Relaxed surfaces of BiIO4 (Pca21)

Miller indices refer to the conventional cell with roughly a = 5.7 Å, b = 11.0 Å, c = 5.7 Å. A slab's termination, or an adsorbate's site, needn't be the most stable one. Unless it was free, the lattice is the bulk crystal's, which may come from another functional.

A (010) slab (4 Bi, 4 I and 16 O atoms), relaxed in r2SCAN+rVV10:
24
Lattice="5.5814 0 0 0 5.6644 0 0 0 23.9479" pbc="T T F"
O 3.969 2.14 7.374
O 4.403 4.972 7.374
I 2.877 0.13 7.931
I 5.495 2.962 7.931
O 0.84 1.517 8.597
O 1.951 4.349 8.597
O 3.348 0.639 9.633
O 5.024 3.471 9.633
Bi 5.519 0.08 10.755
Bi 2.853 2.912 10.755
O 1.436 1.563 11.971
O 4.226 1.563 11.977
O 1.355 4.395 11.971
O 4.146 4.395 11.977
Bi 2.728 0.08 13.193
Bi 0.063 2.912 13.193
O 0.558 0.639 14.315
O 2.233 3.471 14.315
O 3.631 1.517 15.351
O 4.741 4.349 15.351
I 0.086 0.13 16.017
I 2.704 2.962 16.017
O 1.178 2.14 16.574
O 1.612 4.972 16.574

A (010) slab (8 Bi, 8 I and 32 O atoms), relaxed in r2SCAN+rVV10 with the first 28 atoms held:
48
Lattice="5.5814 0 0 0 5.6644 0 0 0 34.9351" pbc="T T F"
O 1.458 1.523 11.996
O 4.248 1.523 11.952
O 1.333 4.355 11.996
O 4.124 4.355 11.952
Bi 2.694 0.018 13.183
Bi 0.097 2.85 13.183
O 0.672 0.682 14.401
O 2.118 3.514 14.401
O 3.656 1.594 15.25
O 4.716 4.426 15.25
I 0.01 0.158 16.019
I 2.78 2.991 16.019
O 1.365 2.091 16.718
O 1.426 4.923 16.718
O 4.156 2.091 18.217
O 4.216 4.923 18.217
I 2.801 0.158 18.916
I 5.571 2.991 18.916
O 0.865 1.594 19.685
O 1.925 4.426 19.685
O 3.463 0.682 20.534
O 4.909 3.514 20.534
Bi 5.484 0.018 21.752
Bi 2.888 2.85 21.752
O 4.248 1.523 22.939
O 4.124 4.355 22.939
O 1.458 1.523 22.983
O 1.333 4.355 22.983
O 3.973 2.091 7.349
O 4.4 4.923 7.349
I 2.877 0.08 7.915
I 5.495 2.912 7.915
O 0.832 1.466 8.584
O 1.958 4.298 8.584
O 3.356 0.595 9.615
O 5.016 3.427 9.615
Bi 5.497 0.031 10.748
Bi 2.875 2.863 10.748
Bi 2.706 0.031 24.187
Bi 0.085 2.863 24.187
O 0.565 0.595 25.321
O 2.225 3.427 25.321
O 3.623 1.466 26.351
O 4.749 4.298 26.351
I 0.086 0.08 27.02
I 2.704 2.912 27.02
O 1.182 2.091 27.586
O 1.609 4.923 27.586
